Relaxed structures from a DFT study of these cases:
- an O vacancy with added 2 H near the interface of amorphous Al2O3 on bixbyite In2O3(001)
- an O vacancy near the interface of amorphous Al2O3 on bixbyite In2O3(001)

They can include metastable forms and reference structures, such as a clean host or a free molecule. Learned potentials proposed many of the starting structures, and made any amorphous part.

A periodic cell (Al44H2In48O137, charge +2), relaxed in r2SCAN:
231
Lattice="10.1571 0 0 0 10.1571 0 0 0 26.5713" pbc="T T T"
O 1.566 1.223 0.024
O 6.453 4.089 0.081
O 1.819 4.328 0.126
O 3.812 9.519 0.252
In 2.668 7.796 0.944
In 7.811 2.713 1.119
In 0.056 4.948 1.097
In 0.185 9.838 1.098
In 5.251 0.569 1.203
In 7.58 7.76 1.167
In 2.683 2.784 1.284
In 5.333 5.467 1.291
O 9.274 1.259 2.069
O 1.207 6.432 2.096
O 6.27 9.112 2.114
O 4.173 4.047 2.211
O 3.99 6.817 2.338
O 1.711 9.169 2.397
O 3.655 1.327 2.529
O 8.701 4.138 2.478
O 6.781 6.353 2.538
O 9.056 8.667 2.471
O 6.463 1.751 2.578
O 1.331 3.673 2.668
In 7.792 0.14 3.321
In 2.645 5.263 3.334
In 0.471 7.754 3.646
In 9.95 2.683 3.685
In 5.503 7.776 3.688
In 4.902 2.681 3.764
In 2.65 0.156 3.998
In 7.777 5.231 4.077
O 1.335 1.713 4.813
O 6.428 3.678 4.821
O 9.094 6.814 4.795
O 3.983 8.732 4.761
O 6.772 9.2 4.845
O 8.722 1.278 4.855
O 3.645 4.142 4.895
O 1.71 6.369 4.873
O 6.305 6.444 5.24
O 1.232 9.115 5.194
O 4.084 1.339 5.266
O 9.194 4.036 5.259
In 0.14 0.5 6.216
In 2.671 2.708 6.225
In 7.763 2.7 6.234
In 5.208 4.903 6.244
In 0.143 5.588 6.227
In 2.655 7.787 6.222
In 7.746 7.787 6.21
In 5.213 9.975 6.215
O 6.324 1.367 7.183
O 1.257 4.051 7.203
O 4.084 6.444 7.194
O 9.174 9.124 7.172
O 8.721 6.365 7.55
O 3.631 9.21 7.545
O 1.707 1.28 7.575
O 9.106 1.731 7.636
O 6.788 4.13 7.558
O 1.328 6.82 7.645
O 6.401 8.755 7.62
O 4.014 3.663 7.667
In 7.745 0.17 8.399
In 2.675 5.245 8.431
In 4.857 7.794 8.747
In 0.493 2.702 8.759
In 5.562 2.708 8.774
In 9.943 7.789 8.755
In 2.671 0.167 9.103
In 7.765 5.249 9.088
O 6.411 6.827 9.835
O 6.787 1.282 9.947
O 4.012 1.735 9.931
O 9.114 3.665 9.873
O 1.323 8.757 9.889
O 8.716 9.22 9.935
O 1.715 4.127 9.984
O 3.633 6.376 9.967
O 6.366 4.066 10.308
O 9.193 6.439 10.33
O 4.083 9.15 10.319
O 1.248 1.365 10.357
In 5.196 0.53 11.315
In 2.681 2.683 11.338
In 7.779 2.715 11.272
In 0.143 4.884 11.287
In 5.251 5.61 11.277
In 2.679 7.811 11.288
In 7.724 7.796 11.262
In 0.113 9.997 11.29
O 4.148 4.034 12.182
O 6.28 9.134 12.239
O 9.178 1.372 12.383
O 1.231 6.424 12.351
O 6.431 1.814 12.649
O 6.813 6.375 12.61
O 9.086 8.77 12.644
O 8.761 4.122 12.651
O 4.024 6.874 12.694
O 1.67 9.178 12.66
O 1.365 3.645 12.754
O 3.632 1.301 12.85
In 7.679 0.133 13.418
In 2.737 5.263 13.375
In 4.934 2.746 13.843
In 0.389 7.744 13.783
In 9.982 2.738 13.89
In 5.531 7.759 13.904
In 7.91 5.335 14.142
In 2.585 0.036 14.242
O 3.787 4.21 14.832
O 8.934 7.001 14.916
O 6.975 8.997 14.903
O 4.165 9.034 15.01
O 1.08 1.412 15.059
O 6.783 3.59 15.103
O 8.705 1.12 15.229
O 5.806 1.282 15.24
O 6.127 6.172 15.248
O 2.118 6.25 15.268
O 9.428 4.175 15.37
O 1.115 8.898 15.455
Al 7.281 2.007 15.792
Al 7.998 8.104 15.956
Al 4.793 0.138 16.076
Al 10.142 0.169 16.096
Al 6.083 4.771 16.236
O 3.357 1.154 16.298
Al 3.09 4.961 16.288
Al 1.907 2.067 16.583
O 1.678 3.863 16.614
Al 1.709 7.348 16.644
Al 0.115 4.794 16.763
O 9.148 9.071 16.968
O 4.699 4.122 17.113
O 0.168 6.522 17.254
O 7.495 4.909 17.41
O 7.05 7.63 17.36
O 0.659 1.117 17.535
O 7.354 2.059 17.588
O 2.931 6.183 17.624
O 5.578 9.918 17.591
O 1.493 8.541 18.027
Al 8.018 3.512 18.4
O 9.778 3.931 18.383
Al 7.595 6.362 18.402
Al 9.917 8.106 18.355
O 2.618 2.667 18.573
Al 4.371 3.255 18.564
Al 5.85 8.318 18.561
Al 6.555 0.813 18.686
H 2.686 1.73 18.922
O 4.159 8.049 19.03
Al 0.678 0.775 19.296
O 5.112 1.826 19.42
Al 3.406 6.276 19.375
O 6.211 6.608 19.409
Al 2.602 8.76 19.366
Al 1.036 3.53 19.464
O 8.901 6.985 19.457
O 4.322 4.608 19.645
O 6.84 9.43 19.58
O 2.489 0.366 19.696
O 6.937 3.864 19.725
O 9.78 9.534 19.674
O 7.852 1.419 20.16
O 1.906 4.842 20.256
O 2.111 7.331 20.29
Al 5.953 5.32 20.597
Al 8.244 9.75 20.626
Al 4.006 1.008 20.81
Al 6.475 2.563 20.949
O 4.281 6.261 21.227
Al 8.574 6.775 21.253
Al 3.684 4.274 21.402
Al 9.179 2.257 21.484
O 3.138 2.49 21.455
Al 1.672 6.183 21.641
O 7.319 5.663 21.727
O 3.733 9.495 21.698
O 5.562 1.203 21.773
O 5.443 3.949 21.774
O 7.897 8.368 21.793
O 10.061 6.116 21.976
O 9.135 0.509 22.222
O 7.721 2.906 22.175
Al 4.008 7.727 22.182
O 0.129 3.39 22.331
O 1.504 0.951 22.698
Al 1.794 2.817 22.696
O 2.482 4.659 22.69
H 8.335 0.503 22.804
O 2.409 7.41 22.874
Al 6.895 4.249 23.105
Al 2.932 10.141 23.134
Al 9.921 4.944 23.355
Al 6.956 8.291 23.352
Al 5.731 1.19 23.53
O 5.226 7.813 23.468
Al 0.341 10.134 23.685
O 0.028 8.43 23.93
O 7.029 10.087 23.912
O 4.132 0.759 24.13
O 8.404 4.677 24.146
O 6.066 2.771 24.157
O 6.075 5.421 24.166
O 1.617 3.023 24.477
O 0.886 5.803 24.504
O 7.891 7.361 24.47
Al 1.702 7.672 24.568
O 2.097 9.593 24.572
O 9.588 1.019 24.846
Al 4.798 6.418 24.918
Al 2.26 4.705 25.033
O 4.031 4.663 25.274
Al 7.438 5.766 25.304
Al 7.977 0.365 25.413
Al 9.392 7.743 25.429
O 3.172 7.024 25.455
Al 5.205 3.35 25.57
Al 3.145 0.565 25.741
Al 0.466 2.319 25.656
O 5.993 6.753 26.304
O 0.848 8.053 26.3
O 8.594 9.142 26.325
O 4.165 2.066 26.374
O 6.91 1.192 26.463
O 9.475 3.265 26.517
O 8.763 6.327 26.552

A periodic cell (Al44H2In48O137, charge +2), relaxed in r2SCAN:
231
Lattice="10.1571 0 0 0 10.1571 0 0 0 26.5713" pbc="T T T"
O 9.413 3.29 0.009
O 8.753 6.37 0.023
O 6.392 4.117 0.116
O 1.757 4.352 0.123
O 3.767 9.601 0.342
In 2.63 7.923 1.033
In 10.15 4.966 1.149
In 0.12 9.9 1.074
In 7.75 2.739 1.152
In 7.55 7.804 1.176
In 5.211 0.624 1.268
In 2.611 2.792 1.252
In 5.304 5.512 1.31
O 9.246 1.292 2.09
O 1.178 6.477 2.098
O 6.239 9.145 2.146
O 4.105 4.094 2.199
O 3.961 6.868 2.355
O 1.641 9.265 2.431
O 8.651 4.158 2.517
O 9.023 8.704 2.486
O 3.588 1.391 2.558
O 6.428 1.786 2.643
O 6.754 6.388 2.554
O 1.283 3.703 2.656
In 7.767 0.164 3.344
In 2.611 5.292 3.333
In 9.925 2.705 3.701
In 0.433 7.801 3.659
In 5.488 7.807 3.708
In 4.853 2.736 3.775
In 2.624 0.199 4.03
In 7.748 5.262 4.1
O 1.314 1.755 4.838
O 6.401 3.71 4.84
O 9.077 6.837 4.812
O 3.963 8.765 4.769
O 8.711 1.296 4.874
O 3.612 4.178 4.906
O 1.684 6.399 4.873
O 6.761 9.219 4.87
O 1.219 9.14 5.217
O 4.069 1.369 5.284
O 9.18 4.061 5.274
O 6.29 6.473 5.261
In 0.134 0.526 6.235
In 2.661 2.728 6.246
In 7.758 2.722 6.24
In 0.137 5.603 6.238
In 2.645 7.804 6.227
In 7.739 7.804 6.229
In 5.202 9.996 6.225
In 5.198 4.923 6.256
O 6.333 1.38 7.168
O 1.244 4.063 7.234
O 4.073 6.46 7.2
O 9.181 9.134 7.183
O 1.711 1.284 7.591
O 6.795 4.15 7.57
O 8.723 6.381 7.571
O 6.402 8.771 7.635
O 3.634 9.215 7.552
O 9.112 1.758 7.651
O 4.019 3.683 7.668
O 1.33 6.825 7.653
In 7.764 0.175 8.389
In 2.67 5.245 8.437
In 4.868 7.787 8.748
In 0.512 2.694 8.79
In 5.581 2.711 8.757
In 9.953 7.79 8.768
In 2.684 0.16 9.115
In 7.776 5.257 9.107
O 6.417 6.823 9.846
O 6.825 1.287 9.911
O 4.038 1.732 9.881
O 9.138 3.677 9.909
O 1.342 8.738 9.907
O 8.741 9.222 9.941
O 1.754 4.11 10.022
O 3.645 6.345 9.97
O 6.379 4.055 10.314
O 4.106 9.119 10.322
O 1.276 1.355 10.374
O 9.213 6.433 10.362
In 5.249 0.512 11.264
In 7.818 2.704 11.274
In 0.172 4.863 11.324
In 5.236 5.554 11.271
In 2.696 7.772 11.295
In 7.741 7.813 11.254
In 0.136 9.988 11.306
In 2.753 2.656 11.351
O 6.335 9.136 12.268
O 9.211 1.363 12.377
O 4.202 4.002 12.356
O 1.261 6.372 12.392
O 6.432 1.827 12.541
O 6.824 6.34 12.56
O 3.704 1.22 12.702
O 4.027 6.789 12.686
O 9.084 8.778 12.679
O 1.699 9.142 12.662
O 1.406 3.599 12.776
O 8.851 4.074 12.757
In 2.762 5.182 13.444
In 7.691 0.183 13.496
In 0.388 7.73 13.751
In 5.589 7.684 13.817
In 5.003 2.559 13.948
In 10.123 2.604 13.925
In 7.842 5.299 14.086
In 2.795 10.093 14.182
O 8.956 6.892 14.885
O 4.359 8.935 14.919
O 6.444 1.245 15.03
O 3.446 3.769 15.033
O 6.962 8.956 15.006
O 1.398 1.412 15.114
O 6.673 3.707 15.092
O 9 1.048 15.181
O 2.288 6.219 15.263
O 6.21 6.255 15.273
O 1.236 8.812 15.42
O 3.97 1.209 15.532
Al 7.727 2.305 15.743
O 9.214 3.665 15.676
Al 5.431 10.121 15.753
Al 0.157 0.07 16.034
Al 2.68 2.391 16.023
Al 8.038 8.003 15.986
Al 6.164 4.904 16.33
Al 3.058 4.985 16.395
Al 1.674 7.298 16.613
O 1.62 3.884 16.756
O 9.272 8.966 16.889
Al 10.128 4.602 16.961
O 4.714 4.448 17.178
O 0.145 6.405 17.242
H 0.534 1.934 17.395
O 0.599 0.98 17.541
O 7.268 2.171 17.47
O 7.516 4.939 17.522
O 7.156 7.632 17.467
O 5.803 9.952 17.471
O 2.855 6.254 17.652
O 3.334 2.311 17.775
H 3.474 1.39 18.029
O 1.542 8.452 18.03
Al 9.956 8.082 18.367
O 9.535 3.85 18.547
Al 7.613 6.367 18.546
Al 6.622 0.89 18.61
Al 4.636 3.36 18.607
Al 7.804 3.432 18.596
Al 5.973 8.438 18.64
O 4.381 8.553 19.244
Al 0.847 0.788 19.341
Al 2.682 5.79 19.306
Al 2.709 8.673 19.355
O 5.15 1.76 19.469
O 6.325 3.946 19.539
O 6.245 6.713 19.551
O 8.96 6.969 19.585
O 9.899 9.464 19.646
O 7.073 9.598 19.584
O 2.515 0.262 19.717
O 3.785 4.431 19.729
Al 0.596 3.401 19.799
O 7.83 1.965 19.877
O 1.317 4.986 20.051
O 2.245 7.232 20.337
Al 5.842 5.45 20.73
Al 8.429 9.415 20.684
Al 3.961 0.874 20.758
Al 6.278 2.562 20.926
Al 8.854 2.064 21.387
Al 8.594 6.593 21.379
O 3.071 2.361 21.546
O 0.07 3.137 21.523
Al 3.692 4.142 21.541
O 4.355 6.133 21.487
O 7.348 5.448 21.698
Al 1.57 6.133 21.695
O 5.519 1.134 21.765
O 5.389 3.891 21.833
O 3.625 9.483 21.837
O 9.038 0.407 21.939
O 7.877 8.174 21.861
O 7.572 2.817 22.2
O 10.027 6 22.229
Al 3.917 7.696 22.198
Al 1.546 2.813 22.535
O 2.254 4.582 22.454
O 1.331 1.01 22.932
O 2.342 7.289 22.924
Al 2.851 0.131 23.181
Al 6.905 4.182 23.164
Al 10.029 0.107 23.418
Al 6.893 8.289 23.411
Al 5.678 1.213 23.512
O 5.162 7.781 23.532
Al 10.028 4.959 23.75
O 0.038 8.618 23.968
O 6.83 10.02 24.007
O 4.019 1.047 24.117
O 0.772 3.385 24.11
O 6.086 2.761 24.225
O 8.399 4.654 24.232
O 6.101 5.417 24.177
O 7.916 7.366 24.482
Al 1.694 7.855 24.561
O 2.445 9.452 24.625
O 9.323 1.091 24.75
O 0.835 6.082 24.757
Al 4.838 6.456 24.873
O 3.997 4.689 25.205
Al 7.438 5.787 25.334
Al 7.817 0.365 25.418
Al 2.353 5.292 25.404
Al 9.408 7.798 25.443
Al 0.238 2.382 25.495
Al 5.16 3.365 25.583
O 3.125 6.953 25.553
Al 3.148 0.595 25.724
O 1.51 1.367 26.347
O 5.977 6.782 26.302
O 8.534 9.173 26.328
O 4.144 2.109 26.439
O 0.836 8.227 26.357
O 6.848 1.203 26.549

A periodic cell (Al44H2In48O137, charge +4), relaxed in HSE06:
231
Lattice="10.1571 0 0 0 10.1571 0 0 0 26.5713" pbc="T T T"
O 8.803 6.421 0.002
O 6.606 4.159 0.137
O 3.83 9.436 0.293
In 0.036 4.905 1.039
In 2.621 7.852 1.038
In 0.2 9.929 1.046
In 2.783 2.805 1.091
In 7.821 2.715 1.198
In 5.254 5.466 1.182
In 7.61 7.778 1.216
In 5.248 0.534 1.254
O 1.214 6.375 1.985
O 9.303 1.284 2.084
O 6.299 9.116 2.139
O 4.163 4.03 2.199
O 3.962 6.803 2.303
O 1.357 3.671 2.398
O 9.081 8.701 2.442
O 1.663 9.204 2.398
O 3.623 1.339 2.491
O 8.754 4.156 2.495
O 6.734 6.332 2.502
O 6.466 1.733 2.616
In 7.814 0.146 3.34
In 2.651 5.229 3.288
In 10.006 2.708 3.64
In 0.462 7.759 3.615
In 4.89 2.684 3.744
In 5.513 7.752 3.673
In 2.663 0.176 3.981
In 7.766 5.234 4.047
O 3.998 8.73 4.725
O 8.763 1.291 4.832
O 1.359 1.756 4.768
O 6.429 3.681 4.803
O 1.706 6.375 4.788
O 9.1 6.814 4.759
O 6.788 9.188 4.84
O 3.637 4.145 4.871
O 4.096 1.334 5.242
O 9.216 4.04 5.22
O 6.321 6.442 5.226
O 1.256 9.127 5.164
In 0.159 0.505 6.176
In 2.695 2.709 6.203
In 7.788 2.701 6.194
In 5.224 4.899 6.213
In 0.156 5.584 6.187
In 2.675 7.785 6.174
In 7.764 7.782 6.188
In 5.234 9.97 6.187
O 6.352 1.36 7.149
O 9.201 9.119 7.141
O 1.284 4.056 7.172
O 4.101 6.441 7.174
O 1.735 1.272 7.536
O 6.806 4.122 7.532
O 8.747 6.366 7.524
O 3.661 9.197 7.52
O 9.132 1.72 7.593
O 4.04 3.663 7.634
O 1.353 6.814 7.587
O 6.426 8.75 7.608
In 7.779 0.164 8.347
In 2.704 5.247 8.383
In 0.525 2.688 8.7
In 5.587 2.703 8.72
In 4.886 7.785 8.714
In 9.978 7.79 8.702
In 7.787 5.237 9.046
In 2.7 0.156 9.065
O 9.144 3.662 9.781
O 6.43 6.807 9.835
O 6.811 1.274 9.896
O 4.052 1.74 9.925
O 1.777 4.113 9.937
O 1.363 8.731 9.862
O 8.757 9.223 9.902
O 3.668 6.357 9.967
O 1.291 1.353 10.311
O 6.365 4.053 10.29
O 9.221 6.442 10.291
O 4.123 9.148 10.294
In 7.812 2.675 11.183
In 0.198 4.886 11.179
In 7.753 7.803 11.189
In 0.163 9.975 11.239
In 5.245 0.531 11.266
In 2.716 2.669 11.301
In 5.263 5.588 11.252
In 2.735 7.814 11.269
O 6.331 9.14 12.197
O 9.22 1.33 12.325
O 4.224 4.035 12.357
O 1.295 6.389 12.354
O 8.782 4.114 12.453
O 6.479 1.774 12.623
O 1.402 3.659 12.649
O 6.782 6.413 12.628
O 9.109 8.7 12.615
O 1.736 9.188 12.621
O 4.045 6.838 12.721
O 3.647 1.345 12.844
In 7.738 0.107 13.387
In 2.755 5.22 13.379
In 0.454 7.757 13.694
In 4.988 2.698 13.839
In 10.006 2.772 13.753
In 5.543 7.851 13.824
In 7.91 5.292 13.933
In 2.578 0.139 14.241
O 7.084 8.897 14.858
O 4.211 9.082 14.901
O 6.704 3.669 14.989
O 8.628 1.225 15.106
O 1.084 1.68 15.081
O 9.309 4.216 15.08
O 9.148 6.797 15.098
O 3.314 4.42 15.173
O 0.9 9.243 15.208
O 5.761 1.315 15.285
O 6.576 6.353 15.517
O 1.712 6.727 15.52
Al 7.234 2.096 15.765
Al 7.857 7.792 15.937
Al 10.005 0.405 15.954
Al 4.782 0.098 16.092
O 3.274 1.03 16.244
Al 6.415 4.81 16.344
Al 2.422 5.338 16.359
Al 9.687 5.328 16.394
Al 0.845 7.956 16.523
Al 1.946 2.115 16.68
O 9.264 9.032 16.805
O 0.984 4.331 16.892
O 5.266 4.051 17.295
O 8.05 4.805 17.401
O 0.544 1.209 17.461
O 7.43 2.023 17.522
O 10.069 6.741 17.513
O 5.672 9.785 17.547
O 7.485 7.555 17.719
O 1.585 8.82 17.898
O 2.711 5.651 18.08
O 2.624 2.95 18.179
Al 9.156 8.046 18.428
Al 4.35 3.292 18.494
Al 0.899 0.09 18.735
Al 6.506 0.838 18.654
Al 8.2 3.137 18.716
Al 1.527 4.335 18.69
Al 5.993 8.243 18.651
Al 7.643 5.876 18.807
O 4.24 7.892 18.882
O 9.938 3.68 19.146
Al 2.749 8.682 19.209
O 5.027 1.784 19.287
O 6.165 6.545 19.442
Al 3.565 6.226 19.538
O 9.62 9.488 19.521
O 6.856 9.496 19.649
O 2.47 0.234 19.662
O 7.167 4.175 19.753
O 4.375 4.517 19.782
O 8.836 6.8 19.771
O 7.74 1.665 19.919
H 10.022 3.517 20.115
O 2.145 7.377 20.188
O 2.025 4.872 20.56
Al 4.011 1.02 20.675
Al 5.893 5.368 20.748
Al 8.265 9.906 20.719
H 0.487 1.882 20.89
Al 6.63 2.658 21.018
O 4.333 6.308 21.294
O 3.123 2.395 21.418
O 0.344 2.666 21.424
Al 3.666 4.165 21.51
Al 1.501 6.36 21.478
Al 8.512 6.772 21.511
O 5.626 1.281 21.708
O 3.761 9.512 21.709
O 5.49 3.938 21.845
O 7.183 5.757 21.939
O 7.917 8.432 21.864
O 9.176 0.532 22.083
O 10.026 6.005 22.151
Al 3.964 7.759 22.233
O 7.802 3.034 22.311
Al 1.781 2.748 22.598
Al 9.232 2.225 22.764
O 2.348 7.264 22.779
O 1.488 0.969 23.033
Al 2.978 0.035 23.132
O 2.754 4.199 23.179
Al 6.83 4.339 23.225
Al 6.967 8.421 23.388
Al 0.041 10.121 23.438
Al 5.686 1.286 23.482
O 5.233 7.898 23.495
O 0.321 3.285 23.733
Al 9.953 5.073 23.725
O 0.12 8.494 23.95
O 6.858 10.129 23.992
O 4.063 0.996 24.074
O 6.098 2.818 24.217
O 8.338 4.798 24.26
O 5.958 5.451 24.319
O 9.345 1.204 24.522
O 7.909 7.443 24.488
Al 1.766 7.668 24.536
O 2.599 9.26 24.516
O 0.966 5.931 24.676
Al 4.971 6.756 24.916
Al 2.619 4.945 24.994
O 3.234 6.728 25.253
Al 7.884 0.455 25.378
Al 7.408 5.835 25.414
Al 0.468 2.526 25.533
Al 9.437 7.837 25.459
Al 3.196 0.433 25.687
Al 5.346 3.262 25.74
O 4.123 4.526 25.931
O 1.701 3.777 26.028
O 1.508 1.147 26.246
O 6.06 6.917 26.349
O 0.941 8.126 26.284
O 8.676 9.292 26.275
O 4.253 1.905 26.414
O 6.889 1.272 26.505
O 9.418 3.259 26.53

A periodic cell (Al44H2In48O137, charge +2), relaxed in HSE06:
231
Lattice="10.1571 0 0 0 10.1571 0 0 0 26.5713" pbc="T T T"
O 8.825 6.379 0.017
O 1.781 4.319 0.058
O 6.422 4.049 0.179
O 3.804 9.596 0.326
In 2.675 7.915 1.016
In 7.801 2.696 1.142
In 0.04 4.923 1.121
In 0.151 9.877 1.079
In 5.258 0.605 1.238
In 2.667 2.782 1.2
In 7.595 7.788 1.166
In 5.349 5.48 1.302
O 9.284 1.261 2.096
O 1.206 6.443 2.086
O 6.277 9.122 2.134
O 4.124 4.084 2.194
O 3.994 6.846 2.327
O 1.671 9.235 2.421
O 3.617 1.374 2.532
O 8.696 4.132 2.503
O 6.785 6.373 2.546
O 9.053 8.686 2.484
O 6.455 1.751 2.628
O 1.323 3.666 2.619
In 7.787 0.14 3.335
In 2.63 5.264 3.31
In 0.458 7.765 3.641
In 4.87 2.708 3.749
In 9.954 2.688 3.684
In 5.509 7.788 3.687
In 2.645 0.182 4.008
In 7.766 5.232 4.079
O 1.325 1.724 4.825
O 6.409 3.685 4.82
O 9.093 6.81 4.798
O 3.981 8.74 4.76
O 8.725 1.279 4.858
O 3.63 4.15 4.894
O 1.703 6.373 4.857
O 6.771 9.197 4.862
O 6.297 6.445 5.244
O 1.235 9.118 5.199
O 4.08 1.345 5.267
O 9.183 4.034 5.261
In 0.133 0.494 6.21
In 2.667 2.709 6.222
In 7.753 2.69 6.219
In 5.2 4.899 6.237
In 0.141 5.583 6.215
In 2.652 7.782 6.21
In 7.741 7.777 6.21
In 5.206 9.97 6.21
O 6.324 1.351 7.18
O 1.255 4.048 7.194
O 4.075 6.434 7.206
O 9.172 9.111 7.173
O 6.774 4.111 7.546
O 8.719 6.354 7.548
O 3.633 9.194 7.546
O 1.704 1.272 7.573
O 9.097 1.711 7.623
O 1.327 6.809 7.634
O 6.396 8.744 7.623
O 4.008 3.657 7.667
In 7.746 0.149 8.387
In 2.67 5.24 8.422
In 0.486 2.685 8.735
In 4.86 7.779 8.742
In 9.94 7.772 8.744
In 5.551 2.681 8.753
In 2.661 0.147 9.095
In 7.761 5.216 9.067
O 9.103 3.637 9.834
O 6.401 6.79 9.837
O 6.77 1.244 9.931
O 4.015 1.7 9.942
O 1.322 8.736 9.886
O 8.71 9.191 9.933
O 1.711 4.109 9.954
O 3.637 6.359 9.993
O 1.244 1.345 10.347
O 6.352 4.025 10.282
O 9.18 6.414 10.311
O 4.085 9.13 10.312
In 7.756 2.656 11.24
In 0.132 4.863 11.242
In 5.242 5.556 11.25
In 7.719 7.758 11.246
In 5.205 0.49 11.313
In 2.679 2.668 11.302
In 2.697 7.811 11.296
In 0.114 9.964 11.28
O 4.138 4.005 12.189
O 6.261 9.068 12.247
O 1.262 6.402 12.308
O 9.14 1.304 12.353
O 8.718 4.072 12.543
O 6.799 6.302 12.594
O 9.095 8.701 12.638
O 1.714 9.194 12.645
O 6.405 1.751 12.653
O 1.35 3.633 12.686
O 4.012 6.868 12.781
O 3.622 1.295 12.885
In 2.706 5.215 13.335
In 7.654 0.031 13.418
In 9.949 2.712 13.798
In 0.443 7.75 13.763
In 4.922 2.7 13.881
In 5.593 7.55 13.948
In 7.874 5.218 14.095
In 2.498 0.184 14.27
O 3.798 4.33 14.813
O 7.015 8.74 14.857
O 0.981 1.511 15.02
O 9.092 6.812 14.953
O 6.685 3.377 15.117
O 9.44 4.23 15.138
O 5.665 0.988 15.225
O 8.59 0.972 15.188
O 6.232 5.969 15.288
O 1.669 6.408 15.253
O 1.145 9.048 15.328
O 3.801 8.7 15.58
Al 7.129 1.775 15.793
Al 10.091 0.146 16.009
Al 0.283 5.391 15.997
Al 8.083 7.932 15.971
O 3.239 1.165 16.227
Al 4.613 0.022 16.275
Al 6.151 4.58 16.349
Al 2.379 7.747 16.341
O 1.575 3.982 16.392
Al 3.172 4.761 16.401
Al 1.802 2.176 16.674
O 9.261 8.925 16.868
O 4.665 3.915 17.116
O 0.618 1.024 17.404
O 3.083 6.198 17.433
O 7.174 7.5 17.395
O 7.235 1.932 17.536
O 7.504 4.673 17.506
O 9.813 6.223 17.471
O 5.563 9.79 17.693
O 1.637 8.394 17.892
H 9.825 4.654 18.341
Al 10.027 7.91 18.277
Al 7.871 6.208 18.384
O 2.413 2.753 18.467
Al 4.161 3.113 18.601
Al 7.918 3.248 18.593
Al 6.008 8.164 18.642
Al 6.546 0.752 18.734
O 9.708 3.772 18.774
Al 0.933 0.445 19.016
O 4.274 7.851 19.035
Al 3.354 6.119 19.333
Al 2.734 8.597 19.312
O 5.048 1.739 19.369
O 6.444 6.549 19.452
O 9.939 9.328 19.508
O 2.611 0.157 19.617
O 4.322 4.534 19.623
O 9.012 6.935 19.642
O 7.019 9.418 19.616
Al 1.143 3.402 19.671
H 0.421 1.712 19.777
O 6.829 3.902 19.794
O 7.894 1.728 19.891
O 1.972 4.916 20.138
O 2.143 7.29 20.285
Al 5.981 5.315 20.624
Al 8.501 9.38 20.614
Al 3.982 0.949 20.717
Al 6.44 2.621 20.985
O 4.329 6.209 21.243
Al 9.029 2.071 21.294
O 3.08 2.434 21.333
O 0.339 3.076 21.328
Al 3.723 4.228 21.394
Al 8.645 6.573 21.37
Al 1.699 6.093 21.623
O 5.569 1.203 21.709
O 9.207 0.39 21.846
O 7.331 5.551 21.829
O 3.744 9.483 21.765
O 5.424 3.916 21.851
O 7.992 8.19 21.866
O 10.132 5.915 22.142
O 7.772 2.848 22.194
Al 3.998 7.686 22.195
Al 1.657 2.838 22.519
O 2.425 4.568 22.583
O 1.464 1.013 22.912
O 2.429 7.282 22.883
Al 2.944 0.078 23.147
Al 7.001 4.216 23.157
Al 10.129 0.104 23.361
Al 6.977 8.27 23.367
Al 5.744 1.217 23.47
O 5.25 7.709 23.488
Al 10.109 4.97 23.707
O 0.766 3.36 24.041
O 0.13 8.62 23.953
O 6.877 10.008 23.961
O 4.085 1.04 24.059
O 6.18 2.744 24.2
O 8.489 4.697 24.233
O 6.17 5.366 24.254
O 7.985 7.393 24.483
Al 1.769 7.83 24.524
O 2.554 9.412 24.59
O 9.388 1.062 24.698
O 0.913 6.086 24.721
Al 4.912 6.425 24.903
O 4.08 4.685 25.282
Al 7.535 5.823 25.317
Al 7.879 0.348 25.374
Al 2.423 5.271 25.36
Al 9.488 7.817 25.433
Al 0.282 2.368 25.451
O 3.191 6.935 25.527
Al 5.255 3.352 25.567
Al 3.205 0.587 25.69
O 1.572 1.363 26.295
O 6.052 6.771 26.322
O 0.907 8.233 26.348
O 8.602 9.175 26.322
O 4.208 2.084 26.4
O 6.911 1.162 26.528
O 9.459 3.241 26.569
